Relaxed point defects in ScVO4 (I41/a)

Each is one defect in a periodic cell, named by the atoms that it adds and removes. Nearby atoms may have rearranged, and its site needn't be the most stable one. Unless it was free, the lattice is the bulk crystal's, which may come from another functional.

One interstitial Cl atom (ClO64Sc16V16, atomic moments summing to 0.9 μB), loosely relaxed in HSE06:
97
Lattice="-9.7023 0 0 0 -9.7023 0 -4.8512 -4.8512 10.6206" pbc="T T T"
O -1.279 -6.73 0.327
O -6.038 -6.859 0.451
O -8.623 -5.318 0.502
O -3.803 -5.252 0.464
O -5.903 -1.959 0.49
O -1.088 -1.912 0.509
O -3.639 -0.407 0.452
Sc -9.839 -8.181 1.191
V -7.28 -1.178 1.243
Sc -4.839 -8.501 1.282
V -7.292 -6.042 1.319
V -2.519 -6.005 1.299
Sc -4.882 -3.579 1.321
Sc -9.722 -3.586 1.38
V -2.389 -1.173 1.363
O -8.971 -9.867 1.952
O -6.477 -9.608 2.143
O -8.018 -2.492 2.107
O -1.733 -9.573 2.25
O -8.012 -7.286 2.245
O -3.183 -7.316 2.163
O -6.501 -4.789 2.19
O -1.685 -4.796 2.169
O -3.221 -2.435 2.195
O -10.473 -7.256 3.077
O -5.51 -7.275 3.087
O -4.066 -4.778 3.07
O -5.633 -2.495 3.132
O -4.115 -9.617 3.172
O -8.904 -4.8 3.164
O -10.546 -2.625 3.183
Cl -8.968 -9.618 3.513
Sc -2.461 -3.67 3.926
V -4.868 -10.921 4.001
Sc -2.423 -8.506 3.995
Sc -6.956 -8.325 4.033
V -9.648 -6.074 4.02
V -4.774 -6.015 4.005
Sc -7.222 -3.655 3.957
V -9.995 -11.371 4.571
O -3.506 -6.825 4.84
O -6.098 -5.321 4.831
O -3.621 -11.69 4.872
O -6.147 -10.153 4.882
O -8.384 -6.9 4.876
O -10.919 -5.275 4.872
O -8.377 -11.885 4.988
O -11.191 -10.144 4.989
O -3.604 -4.432 5.688
O -8.53 -9.379 5.832
O -3.675 -9.227 5.816
O -10.936 -7.712 5.78
O -6.049 -7.695 5.801
O -8.37 -4.522 5.831
O -6.077 -2.921 5.773
O -10.932 -2.848 5.771
Sc -12.097 -6.049 6.604
Sc -7.266 -10.975 6.658
Sc -12.211 -10.888 6.714
V -9.726 -8.513 6.701
Sc -7.24 -6.103 6.687
V -9.62 -3.72 6.661
V -4.814 -3.66 6.651
V -4.844 -8.484 6.76
O -4.131 -12.025 7.487
O -8.89 -7.267 7.544
O -4.017 -7.178 7.536
O -10.435 -4.938 7.493
O -5.615 -4.938 7.505
O -8.962 -12.124 7.552
O -5.702 -9.754 7.563
O -10.549 -9.736 7.597
O -12.883 -4.738 8.205
O -6.523 -12.113 8.389
O -8.096 -9.811 8.444
O -12.987 -9.742 8.39
O -6.457 -7.229 8.4
O -8.042 -4.903 8.444
O -11.422 -12.069 8.456
O -11.345 -7.176 8.451
V -7.296 -8.505 9.246
Sc -4.831 -6.055 9.248
V -12.136 -13.382 9.319
V -7.282 -13.336 9.318
Sc -9.764 -10.928 9.319
Sc -4.881 -10.881 9.274
V -12.147 -8.476 9.26
Sc -9.678 -6.081 9.337
O -10.733 -14.076 10.066
O -13.427 -7.806 10.137
O -5.979 -14.087 10.175
O -13.446 -12.556 10.159
O -8.544 -12.528 10.167
O -10.945 -9.259 10.186
O -6.054 -9.2 10.169
O -8.502 -7.716 10.159
O -12.991 -5.405 10.528

One interstitial Cl atom (ClO64Sc16V16, charge -1), relaxed in HSE06:
97
Lattice="-9.7023 0 0 0 -9.7023 0 -4.8512 -4.8512 10.6206" pbc="T T T"
O -1.207 -6.856 0.374
O -6.407 -2.086 0.431
O -6.046 -6.816 0.462
O -8.632 -5.287 0.459
O -3.785 -5.258 0.493
O -8.584 -0.463 0.528
O -1.149 -1.898 0.556
Cl -4.266 -0.841 0.668
O -2.238 -9.176 0.781
Sc -9.878 -8.564 1.168
V -7.349 -6.069 1.317
V -2.46 -6.022 1.271
Sc -9.724 -3.666 1.349
Sc -4.915 -3.585 1.335
Sc -4.844 -8.279 1.385
V -7.389 -1.195 1.472
V -2.222 -1.126 1.589
O -6.417 -9.609 2.181
O -8.056 -7.336 2.194
O -6.552 -4.793 2.176
O -1.673 -4.817 2.178
O -3.173 -2.51 2.244
O -3.185 -7.2 2.265
O -8.17 -2.55 2.282
O -1.308 -9.875 2.721
O -3.939 -9.598 3.147
O -10.468 -7.364 3.081
O -5.616 -7.307 3.108
O -8.953 -4.865 3.112
O -4.13 -4.757 3.108
O -5.679 -2.456 3.066
O -8.7 -9.789 3.207
O -10.499 -2.578 3.203
V -4.813 -10.902 3.918
Sc -7.228 -8.522 3.944
V -9.716 -10.944 4.01
V -9.713 -6.128 3.984
V -4.841 -6.041 3.981
Sc -7.322 -3.657 3.959
Sc -2.457 -3.647 3.964
Sc -2.364 -8.488 4.067
O -6.042 -10.17 4.836
O -8.429 -6.917 4.834
O -10.988 -5.316 4.824
O -6.159 -5.327 4.798
O -8.489 -11.784 4.927
O -3.614 -11.678 4.852
O -3.589 -6.846 4.863
O -10.821 -10.155 5.083
O -6.107 -7.765 5.731
O -10.966 -7.706 5.734
O -3.633 -4.425 5.702
O -8.367 -9.317 5.827
O -3.551 -9.288 5.799
O -8.429 -4.493 5.769
O -11.058 -2.913 5.773
O -6.132 -2.906 5.766
V -9.713 -8.577 6.583
V -4.864 -8.557 6.625
Sc -7.28 -6.157 6.569
Sc -12.175 -6.076 6.576
V -4.888 -3.696 6.628
V -9.714 -3.646 6.556
Sc -12.142 -10.956 6.691
Sc -7.306 -11.007 6.687
O -5.672 -5.037 7.34
O -8.959 -7.259 7.442
O -10.482 -4.932 7.434
O -8.989 -12.128 7.48
O -4.111 -12.136 7.542
O -5.658 -9.81 7.508
O -4.107 -7.272 7.461
O -10.492 -9.723 7.561
O -12.962 -4.932 8.315
O -11.371 -12.034 8.392
O -8.08 -9.865 8.418
O -12.947 -9.787 8.43
O -11.451 -7.251 8.373
O -6.538 -7.27 8.389
O -6.597 -12.122 8.458
O -8.02 -4.923 8.613
Sc -9.84 -6.133 9.019
V -12.201 -13.331 9.196
V -7.347 -8.539 9.242
Sc -4.851 -6.113 9.172
Sc -9.74 -10.958 9.329
Sc -4.915 -10.968 9.286
V -12.212 -8.504 9.314
V -7.231 -13.403 9.486
O -5.599 -14.061 9.774
O -10.983 -14.114 10.025
O -8.66 -7.815 10.035
O -13.552 -7.779 10.109
O -13.355 -12.528 10.183
O -8.65 -12.541 10.201
O -10.942 -9.275 10.165
O -6.12 -9.26 10.197

One interstitial Ni atom (NiO64Sc16V16, charge +2, atomic moments summing to 1.9 μB), loosely relaxed in r2SCAN:
97
Lattice="-9.7023 0 0 0 -9.7023 0 -4.8512 -4.8512 10.6206" pbc="T T T"
O -6.007 -6.889 0.441
O -8.549 -0.389 0.44
O -1.198 -6.817 0.457
O -8.605 -5.245 0.453
O -5.952 -2.033 0.453
O -3.655 -0.462 0.458
O -3.622 -5.271 0.561
O -1.23 -2.007 0.559
Ni -2.427 -3.638 0.704
Sc -9.688 -8.472 1.317
Sc -4.868 -8.508 1.317
V -7.316 -6.094 1.27
V -7.241 -1.184 1.27
Sc -5.049 -3.715 1.419
Sc -9.506 -3.563 1.419
V -2.387 -6.161 1.475
V -2.463 -1.117 1.474
O -1.572 -4.676 2.142
O -3.281 -2.6 2.141
O -6.476 -9.665 2.205
O -1.613 -9.536 2.235
O -3.241 -7.442 2.236
O -8.081 -7.315 2.207
O -6.559 -4.865 2.235
O -7.998 -2.412 2.236
O -3.976 -9.814 3.03
O -10.581 -7.163 3.031
O -8.937 -9.602 3.111
O -5.62 -7.377 3.111
O -4.032 -4.89 3.117
O -5.634 -2.553 3.149
O -10.527 -2.383 3.115
O -8.922 -4.723 3.151
V -4.868 -10.957 4
V -9.703 -10.863 4.023
Sc -7.278 -8.489 3.977
Sc -2.428 -8.489 4.028
V -4.854 -6.116 4.022
V -9.689 -6.021 4.001
Sc -2.428 -3.637 4.038
Sc -7.278 -3.638 4.05
O -6.126 -10.122 4.831
O -8.433 -6.858 4.832
O -8.457 -11.722 4.876
O -3.593 -11.736 4.881
O -11.001 -10.104 4.892
O -3.556 -6.872 4.892
O -6.1 -5.257 4.876
O -10.963 -5.238 4.883
O -8.471 -9.313 5.707
O -3.629 -9.296 5.748
O -10.93 -7.681 5.746
O -6.086 -7.666 5.706
O -8.429 -4.446 5.755
O -3.567 -4.432 5.777
O -10.992 -2.842 5.776
O -6.128 -2.831 5.755
Sc -7.31 -10.952 6.611
Sc -12.148 -10.918 6.643
V -9.713 -8.538 6.628
V -4.845 -8.438 6.631
Sc -12.111 -6.058 6.643
Sc -7.247 -6.028 6.611
V -9.722 -3.67 6.622
V -4.836 -3.605 6.625
O -8.933 -12.144 7.531
O -4.087 -12.025 7.52
O -10.537 -9.783 7.517
O -5.753 -9.651 7.508
O -8.806 -7.326 7.506
O -4.018 -7.194 7.518
O -10.468 -4.951 7.521
O -5.623 -4.836 7.532
O -8.149 -9.871 8.306
O -6.405 -7.112 8.303
O -11.357 -12.1 8.432
O -6.504 -12.044 8.425
O -12.966 -9.719 8.411
O -11.293 -7.257 8.411
O -12.902 -4.877 8.432
O -8.05 -4.937 8.426
V -7.276 -8.492 8.908
V -12.129 -13.34 9.347
V -7.277 -13.341 9.282
Sc -9.726 -10.969 9.271
Sc -4.87 -10.899 9.262
V -12.128 -8.489 9.298
Sc -9.684 -6.081 9.261
Sc -4.831 -6.01 9.272
O -6.072 -9.214 9.98
O -8.481 -7.766 9.977
O -10.859 -14.183 10.201
O -6.006 -14.11 10.184
O -8.549 -12.571 10.182
O -13.399 -12.498 10.201
O -10.895 -9.328 10.202
O -13.361 -7.651 10.203

One interstitial Ni atom (NiO64Sc16V16, charge +4), loosely relaxed in r2SCAN:
97
Lattice="-9.7023 0 0 0 -9.7023 0 -4.8512 -4.8512 10.6206" pbc="T T T"
O -1.18 -6.877 0.421
O -6.002 -6.848 0.431
O -8.629 -5.251 0.447
O -5.93 -2.025 0.448
O -8.548 -0.427 0.429
O -3.668 -0.399 0.421
O -3.505 -5.159 0.67
Ni -2.428 -3.638 0.742
O -1.351 -2.116 0.675
Sc -9.634 -8.523 1.283
Sc -4.921 -8.457 1.284
V -7.344 -6.097 1.265
V -7.215 -1.183 1.271
Sc -5.104 -3.754 1.429
Sc -9.457 -3.526 1.426
V -2.299 -6.264 1.514
V -2.56 -1.016 1.521
O -1.552 -4.589 2.046
O -3.305 -2.693 2.049
O -6.454 -9.66 2.205
O -1.605 -9.499 2.22
O -3.249 -7.482 2.222
O -8.1 -7.322 2.203
O -6.614 -4.872 2.248
O -7.95 -2.408 2.25
O -3.885 -9.963 2.96
O -10.673 -7.018 2.961
O -8.945 -9.601 3.103
O -5.61 -7.383 3.104
O -4.048 -4.902 3.149
O -8.964 -4.712 3.16
O -5.601 -2.57 3.159
O -10.514 -2.378 3.152
V -4.866 -10.986 4.023
V -9.697 -10.859 4.044
Sc -7.279 -8.49 3.971
V -4.862 -6.122 4.045
V -9.697 -5.997 4.025
Sc -2.428 -8.49 4.072
Sc -7.281 -3.639 4.077
Sc -2.428 -3.639 4.069
O -6.107 -10.111 4.832
O -8.451 -6.868 4.834
O -3.581 -11.759 4.886
O -8.438 -11.717 4.886
O -11.008 -10.095 4.897
O -3.55 -6.882 4.899
O -6.122 -5.264 4.883
O -10.978 -5.217 4.892
O -8.468 -9.312 5.708
O -3.651 -9.313 5.719
O -10.904 -7.664 5.716
O -6.088 -7.667 5.708
O -8.447 -4.456 5.749
O -6.11 -2.821 5.748
O -3.575 -4.437 5.78
O -10.984 -2.837 5.782
Sc -7.308 -10.964 6.606
Sc -12.148 -10.919 6.635
V -9.708 -8.536 6.623
V -4.848 -8.441 6.626
Sc -12.11 -6.057 6.634
Sc -7.246 -6.016 6.606
V -9.722 -3.665 6.633
V -4.835 -3.608 6.633
O -8.926 -12.137 7.531
O -4.082 -12.026 7.53
O -10.539 -9.768 7.502
O -4.014 -7.209 7.505
O -10.472 -4.951 7.53
O -5.629 -4.844 7.526
O -5.769 -9.621 7.568
O -8.783 -7.359 7.568
O -8.154 -9.874 8.291
O -6.398 -7.105 8.289
O -11.353 -12.094 8.404
O -6.489 -12.073 8.432
O -12.957 -9.724 8.402
O -11.298 -7.252 8.402
O -12.904 -4.881 8.404
O -8.064 -4.904 8.435
V -7.279 -8.487 8.843
Sc -9.753 -10.978 9.226
Sc -4.847 -10.911 9.245
Sc -9.707 -6.065 9.245
Sc -4.8 -5.999 9.224
V -12.127 -13.339 9.308
V -7.275 -13.34 9.309
V -12.129 -8.488 9.289
O -6.156 -9.181 10.041
O -8.401 -7.79 10.04
O -10.869 -14.166 10.188
O -6.018 -14.185 10.196
O -13.38 -12.509 10.191
O -8.526 -12.488 10.203
O -10.88 -9.313 10.192
O -13.379 -7.664 10.192

One interstitial Ni atom (NiO64Sc16V16, atomic moments summing to 1.9 μB), loosely relaxed in r2SCAN:
97
Lattice="-9.7023 0 0 0 -9.7023 0 -4.8512 -4.8512 10.6206" pbc="T T T"
O -1.127 -6.866 0.429
O -3.739 -0.419 0.432
O -6.012 -6.874 0.459
O -8.575 -5.258 0.463
O -3.697 -5.225 0.534
O -1.154 -2.083 0.537
O -5.961 -2.024 0.457
O -8.554 -0.416 0.451
Ni -2.412 -3.648 0.674
Sc -9.725 -8.454 1.309
Sc -4.853 -8.535 1.312
V -7.307 -6.095 1.305
V -7.245 -1.192 1.282
Sc -5.004 -3.729 1.407
Sc -9.531 -3.561 1.404
V -2.45 -1.103 1.45
V -2.385 -6.182 1.511
O -1.55 -4.641 2.129
O -3.287 -2.625 2.103
O -6.484 -9.661 2.209
O -8.108 -7.316 2.219
O -8.003 -2.428 2.244
O -1.569 -9.518 2.262
O -3.31 -7.467 2.257
O -6.538 -4.851 2.254
O -10.618 -7.143 3.016
O -4.004 -9.803 3.055
O -8.913 -9.604 3.134
O -5.671 -7.366 3.126
O -4.01 -4.9 3.122
O -10.523 -2.379 3.129
O -8.908 -4.724 3.157
O -5.635 -2.545 3.156
V -4.865 -10.959 4.017
V -9.71 -10.852 4.028
Sc -7.286 -8.491 3.981
Sc -2.44 -8.498 3.983
V -4.857 -6.123 4.013
V -9.702 -6.015 3.986
Sc -7.274 -3.631 4.044
Sc -2.421 -3.629 3.981
O -6.138 -10.12 4.848
O -8.451 -6.855 4.831
O -8.455 -11.716 4.877
O -3.577 -11.738 4.876
O -10.996 -10.099 4.914
O -3.583 -6.883 4.905
O -6.093 -5.251 4.878
O -10.971 -5.235 4.87
O -8.473 -9.3 5.722
O -3.633 -9.31 5.745
O -10.948 -7.673 5.729
O -6.103 -7.669 5.715
O -8.428 -4.435 5.762
O -3.562 -4.432 5.771
O -10.988 -2.842 5.774
O -6.118 -2.828 5.759
Sc -7.31 -10.946 6.606
V -9.722 -8.507 6.625
V -4.849 -8.452 6.623
Sc -12.114 -6.056 6.648
Sc -7.251 -6.022 6.604
V -9.715 -3.645 6.632
V -4.835 -3.626 6.628
Sc -12.14 -10.919 6.66
O -8.934 -12.105 7.522
O -4.076 -12.054 7.53
O -10.541 -9.738 7.534
O -5.749 -9.664 7.508
O -8.829 -7.279 7.482
O -4.01 -7.23 7.522
O -10.478 -4.921 7.526
O -5.617 -4.865 7.522
O -8.138 -9.854 8.295
O -6.405 -7.126 8.284
O -11.337 -12.071 8.422
O -6.498 -12.083 8.413
O -12.967 -9.751 8.409
O -11.288 -7.235 8.398
O -12.916 -4.908 8.418
O -8.051 -4.899 8.412
V -7.245 -8.504 8.93
V -12.125 -13.341 9.29
V -7.276 -13.34 9.316
Sc -4.886 -10.953 9.319
Sc -9.682 -10.908 9.344
V -12.122 -8.494 9.257
Sc -4.852 -6.061 9.328
Sc -9.661 -6.045 9.3
O -8.455 -7.722 9.949
O -6.053 -9.26 9.983
O -10.883 -14.16 10.181
O -6.021 -14.179 10.198
O -13.374 -12.534 10.184
O -8.547 -12.53 10.181
O -10.899 -9.3 10.191
O -13.343 -7.678 10.184

One interstitial Ni atom (NiO64Sc16V16, charge +1, atomic moments summing to 2.9 μB), loosely relaxed in r2SCAN:
97
Lattice="-9.7023 0 0 0 -9.7023 0 -4.8512 -4.8512 10.6206" pbc="T T T"
O -6.008 -6.874 0.45
O -1.16 -6.835 0.44
O -3.705 -0.439 0.442
O -8.597 -5.248 0.455
O -5.97 -2.023 0.456
O -8.552 -0.398 0.451
O -3.654 -5.25 0.557
O -1.2 -2.031 0.557
Ni -2.427 -3.641 0.689
Sc -9.703 -8.466 1.318
Sc -4.855 -8.506 1.316
V -7.314 -6.086 1.282
V -7.246 -1.181 1.287
Sc -5.028 -3.711 1.412
Sc -9.53 -3.557 1.416
V -2.386 -6.176 1.466
V -2.473 -1.1 1.462
O -1.571 -4.67 2.124
O -3.278 -2.609 2.128
O -6.472 -9.653 2.206
O -1.584 -9.535 2.249
O -3.266 -7.45 2.25
O -8.084 -7.313 2.209
O -6.555 -4.849 2.238
O -8.003 -2.419 2.243
O -3.978 -9.815 3.039
O -10.574 -7.17 3.036
O -8.915 -9.606 3.117
O -5.637 -7.366 3.119
O -4.035 -4.886 3.131
O -5.635 -2.541 3.148
O -10.513 -2.401 3.132
O -8.92 -4.732 3.152
V -4.861 -10.956 4.008
V -9.7 -10.862 4.019
Sc -7.276 -8.485 3.977
Sc -2.425 -8.494 4.001
V -4.85 -6.117 4.027
V -9.69 -6.025 4.003
Sc -7.277 -3.635 4.043
Sc -2.423 -3.64 4.01
O -6.127 -10.115 4.835
O -8.426 -6.856 4.84
O -8.452 -11.719 4.879
O -3.584 -11.747 4.881
O -10.994 -10.108 4.894
O -3.56 -6.884 4.902
O -6.099 -5.251 4.879
O -10.971 -5.244 4.876
O -8.47 -9.311 5.711
O -3.622 -9.31 5.738
O -10.921 -7.68 5.744
O -6.087 -7.664 5.712
O -8.432 -4.443 5.755
O -3.564 -4.44 5.777
O -10.988 -2.849 5.779
O -6.12 -2.825 5.75
Sc -12.144 -10.925 6.646
Sc -7.308 -10.948 6.609
V -9.71 -8.535 6.633
V -4.84 -8.451 6.62
Sc -12.113 -6.063 6.647
Sc -7.244 -6.026 6.612
V -9.718 -3.665 6.631
V -4.835 -3.613 6.621
O -8.932 -12.133 7.533
O -4.081 -12.043 7.524
O -10.541 -9.776 7.516
O -5.742 -9.661 7.496
O -8.795 -7.329 7.514
O -4.015 -7.22 7.521
O -10.475 -4.948 7.522
O -5.625 -4.84 7.529
O -8.153 -9.865 8.298
O -6.408 -7.1 8.307
O -11.349 -12.09 8.428
O -6.503 -12.052 8.417
O -12.964 -9.736 8.411
O -11.288 -7.252 8.406
O -12.911 -4.898 8.431
O -8.059 -4.917 8.415
V -7.296 -8.476 8.908
V -12.135 -13.341 9.321
V -7.279 -13.337 9.288
Sc -9.713 -10.948 9.297
Sc -4.885 -10.906 9.282
V -12.132 -8.49 9.284
Sc -9.681 -6.061 9.284
Sc -4.848 -6.034 9.301
O -6.082 -9.226 9.964
O -8.494 -7.745 9.987
O -10.873 -14.163 10.192
O -6.016 -14.131 10.181
O -13.39 -12.512 10.193
O -8.545 -12.549 10.182
O -10.9 -9.313 10.195
O -13.362 -7.663 10.194

One interstitial Ni atom (NiO64Sc16V16, charge +3, atomic moments summing to 1 μB), loosely relaxed in r2SCAN:
97
Lattice="-9.7023 0 0 0 -9.7023 0 -4.8512 -4.8512 10.6206" pbc="T T T"
O -6.013 -6.893 0.438
O -1.212 -6.825 0.447
O -8.621 -5.237 0.448
O -5.935 -2.04 0.449
O -3.642 -0.454 0.445
O -8.542 -0.384 0.437
O -3.615 -5.294 0.59
O -1.234 -1.983 0.587
Ni -2.427 -3.64 0.742
Sc -9.669 -8.471 1.304
Sc -4.886 -8.51 1.305
V -7.333 -6.099 1.259
V -7.223 -1.179 1.26
Sc -5.076 -3.747 1.414
Sc -9.479 -3.531 1.412
V -2.387 -6.205 1.49
V -2.462 -1.073 1.486
O -1.568 -4.6 2.065
O -3.283 -2.673 2.065
O -6.465 -9.672 2.212
O -1.608 -9.492 2.225
O -3.246 -7.486 2.225
O -8.09 -7.309 2.212
O -6.584 -4.878 2.238
O -7.973 -2.4 2.239
O -3.925 -9.903 2.995
O -10.633 -7.071 2.998
O -8.948 -9.587 3.114
O -5.608 -7.392 3.115
O -4.012 -4.923 3.117
O -10.544 -2.352 3.117
O -8.953 -4.708 3.152
O -5.607 -2.572 3.151
V -4.868 -10.974 4.01
V -9.704 -10.852 4.031
Sc -7.278 -8.489 3.982
Sc -2.428 -8.489 4.047
V -4.854 -6.126 4.031
V -9.691 -6.004 4.017
Sc -7.278 -3.638 4.056
Sc -2.428 -3.635 4.052
O -6.117 -10.117 4.836
O -8.441 -6.863 4.839
O -3.584 -11.751 4.879
O -8.455 -11.719 4.873
O -11.006 -10.094 4.898
O -3.551 -6.881 4.899
O -6.104 -5.261 4.871
O -10.973 -5.221 4.886
O -8.47 -9.313 5.714
O -3.644 -9.306 5.741
O -10.913 -7.67 5.739
O -6.087 -7.666 5.714
O -8.437 -4.451 5.745
O -6.121 -2.827 5.746
O -3.573 -4.435 5.779
O -10.987 -2.838 5.779
Sc -7.309 -10.959 6.606
Sc -12.149 -10.92 6.641
V -9.713 -8.542 6.634
V -4.844 -8.435 6.636
Sc -12.111 -6.056 6.641
Sc -7.246 -6.02 6.607
V -9.723 -3.673 6.624
V -4.836 -3.602 6.627
O -8.927 -12.151 7.53
O -4.091 -12.017 7.523
O -10.538 -9.784 7.513
O -4.018 -7.193 7.514
O -10.466 -4.959 7.524
O -5.629 -4.83 7.531
O -5.768 -9.62 7.559
O -8.789 -7.36 7.56
O -8.152 -9.878 8.302
O -6.403 -7.104 8.301
O -11.356 -12.11 8.428
O -6.502 -12.038 8.42
O -12.965 -9.718 8.408
O -11.293 -7.259 8.408
O -12.904 -4.867 8.427
O -8.052 -4.943 8.42
V -7.277 -8.492 8.865
V -12.129 -13.34 9.348
V -7.277 -13.341 9.268
Sc -9.732 -10.986 9.267
Sc -4.866 -10.904 9.259
V -12.128 -8.489 9.295
Sc -9.688 -6.074 9.257
Sc -4.825 -5.994 9.269
O -6.136 -9.178 10.04
O -8.417 -7.803 10.04
O -10.862 -14.195 10.202
O -6.005 -14.106 10.175
O -8.551 -12.576 10.172
O -13.396 -12.485 10.203
O -10.891 -9.333 10.196
O -13.365 -7.646 10.196

One interstitial Ni atom (NiO64Sc16V16, charge +4), loosely relaxed in HSE06:
97
Lattice="-9.7023 0 0 0 -9.7023 0 -4.8512 -4.8512 10.6206" pbc="T T T"
O -1.188 -6.859 0.442
O -6.002 -6.83 0.44
O -8.55 -0.446 0.44
O -3.664 -0.418 0.443
O -8.622 -5.266 0.455
O -5.937 -2.011 0.458
O -3.489 -5.148 0.692
Ni -2.428 -3.638 0.747
O -1.367 -2.128 0.696
Sc -9.633 -8.536 1.279
Sc -4.922 -8.444 1.28
V -7.342 -6.099 1.268
V -7.216 -1.181 1.272
Sc -5.112 -3.749 1.433
Sc -9.448 -3.531 1.431
V -2.286 -6.252 1.523
V -2.571 -1.026 1.529
O -1.55 -4.57 2.037
O -3.307 -2.71 2.039
O -6.468 -9.656 2.188
O -1.621 -9.516 2.201
O -3.231 -7.465 2.202
O -8.086 -7.325 2.186
O -6.622 -4.87 2.235
O -7.942 -2.409 2.238
O -3.893 -9.96 2.967
O -10.663 -7.02 2.968
O -8.957 -9.599 3.112
O -5.599 -7.382 3.112
O -4.058 -4.91 3.161
O -8.965 -4.712 3.171
O -5.598 -2.569 3.17
O -10.504 -2.369 3.164
V -4.863 -10.989 4.014
V -9.697 -10.855 4.042
Sc -7.278 -8.489 3.973
V -4.861 -6.124 4.042
V -9.697 -5.992 4.018
Sc -2.428 -8.489 4.074
Sc -7.28 -3.639 4.088
Sc -2.428 -3.638 4.079
O -6.096 -10.127 4.818
O -8.461 -6.853 4.819
O -8.437 -11.698 4.877
O -3.581 -11.747 4.872
O -11.005 -10.101 4.885
O -3.552 -6.875 4.886
O -6.122 -5.28 4.875
O -10.977 -5.228 4.876
O -8.466 -9.294 5.719
O -3.65 -9.298 5.734
O -10.907 -7.68 5.732
O -6.09 -7.686 5.718
O -8.445 -4.443 5.763
O -3.578 -4.424 5.79
O -10.982 -2.851 5.792
O -6.112 -2.834 5.762
Sc -7.308 -10.961 6.605
Sc -12.145 -10.917 6.63
V -9.706 -8.536 6.623
V -4.849 -8.441 6.624
Sc -12.113 -6.06 6.63
Sc -7.247 -6.018 6.605
V -9.721 -3.666 6.635
V -4.836 -3.608 6.635
O -8.94 -12.137 7.518
O -4.09 -12.025 7.516
O -10.524 -9.769 7.488
O -4.029 -7.209 7.489
O -10.463 -4.952 7.517
O -5.615 -4.842 7.516
O -5.756 -9.616 7.567
O -8.797 -7.364 7.568
O -8.138 -9.87 8.294
O -6.415 -7.108 8.292
O -11.363 -12.096 8.416
O -6.496 -12.075 8.443
O -12.939 -9.727 8.415
O -11.317 -7.251 8.415
O -12.893 -4.881 8.417
O -8.057 -4.903 8.446
V -7.279 -8.487 8.845
Sc -9.75 -10.977 9.221
Sc -4.839 -10.914 9.234
Sc -9.716 -6.063 9.235
Sc -4.804 -6.001 9.219
V -12.127 -13.34 9.307
V -7.276 -13.34 9.306
V -12.129 -8.488 9.291
O -6.178 -9.172 10.044
O -8.378 -7.802 10.043
O -6.017 -14.167 10.179
O -10.869 -14.148 10.178
O -13.382 -12.529 10.181
O -8.531 -12.509 10.183
O -10.876 -9.294 10.181
O -13.381 -7.683 10.182

One interstitial Ni atom (NiO64Sc16V16, charge +3, atomic moments summing to 1 μB), loosely relaxed in HSE06:
97
Lattice="-9.7023 0 0 0 -9.7023 0 -4.8512 -4.8512 10.6206" pbc="T T T"
O -6.014 -6.875 0.445
O -8.541 -0.403 0.446
O -1.217 -6.816 0.461
O -8.619 -5.253 0.458
O -5.937 -2.025 0.458
O -3.637 -0.463 0.46
O -3.61 -5.299 0.603
O -1.241 -1.978 0.6
Ni -2.427 -3.639 0.746
Sc -9.667 -8.482 1.303
Sc -4.889 -8.5 1.303
V -7.333 -6.1 1.261
V -7.223 -1.179 1.262
Sc -5.089 -3.741 1.422
Sc -9.467 -3.537 1.42
V -2.385 -6.199 1.485
V -2.466 -1.078 1.482
O -1.575 -4.595 2.057
O -3.278 -2.678 2.057
O -6.476 -9.67 2.198
O -1.623 -9.505 2.213
O -3.231 -7.475 2.213
O -8.079 -7.311 2.197
O -6.595 -4.877 2.225
O -7.964 -2.4 2.226
O -3.938 -9.898 3.001
O -10.62 -7.075 3.004
O -8.957 -9.591 3.125
O -5.599 -7.388 3.125
O -4.025 -4.921 3.125
O -10.532 -2.353 3.126
O -8.956 -4.71 3.162
O -5.603 -2.569 3.161
V -4.864 -10.978 4.005
V -9.703 -10.853 4.03
Sc -7.278 -8.489 3.985
Sc -2.429 -8.489 4.048
V -4.853 -6.124 4.029
V -9.694 -5.999 4.011
Sc -7.278 -3.638 4.064
Sc -2.428 -3.636 4.06
O -6.108 -10.131 4.823
O -8.449 -6.849 4.825
O -8.454 -11.704 4.863
O -3.583 -11.739 4.868
O -11.002 -10.103 4.886
O -3.555 -6.872 4.886
O -6.102 -5.274 4.862
O -10.974 -5.233 4.874
O -8.47 -9.301 5.726
O -6.087 -7.679 5.726
O -3.644 -9.293 5.752
O -10.914 -7.683 5.751
O -8.439 -4.439 5.757
O -3.576 -4.422 5.789
O -10.984 -2.851 5.788
O -6.119 -2.839 5.758
Sc -7.308 -10.962 6.604
Sc -12.146 -10.923 6.639
V -9.713 -8.541 6.632
V -4.844 -8.436 6.634
Sc -12.113 -6.054 6.639
Sc -7.249 -6.017 6.604
V -9.723 -3.673 6.626
V -4.835 -3.603 6.63
O -8.939 -12.151 7.52
O -4.098 -12.019 7.512
O -10.525 -9.78 7.5
O -4.03 -7.197 7.502
O -10.457 -4.958 7.513
O -5.618 -4.83 7.522
O -5.758 -9.617 7.556
O -8.799 -7.363 7.557
O -8.136 -9.873 8.305
O -6.419 -7.108 8.303
O -11.365 -12.112 8.439
O -6.512 -12.043 8.431
O -12.952 -9.717 8.421
O -11.307 -7.26 8.42
O -12.895 -4.867 8.439
O -8.043 -4.938 8.432
V -7.277 -8.491 8.865
V -12.129 -13.341 9.345
V -7.278 -13.341 9.27
Sc -9.731 -10.984 9.263
Sc -4.861 -10.911 9.255
V -12.129 -8.489 9.297
Sc -9.694 -6.068 9.253
Sc -4.825 -5.996 9.265
O -6.155 -9.171 10.035
O -8.398 -7.81 10.037
O -10.861 -14.177 10.195
O -6.008 -14.098 10.165
O -8.547 -12.584 10.163
O -13.395 -12.504 10.195
O -10.888 -9.315 10.187
O -13.368 -7.663 10.189
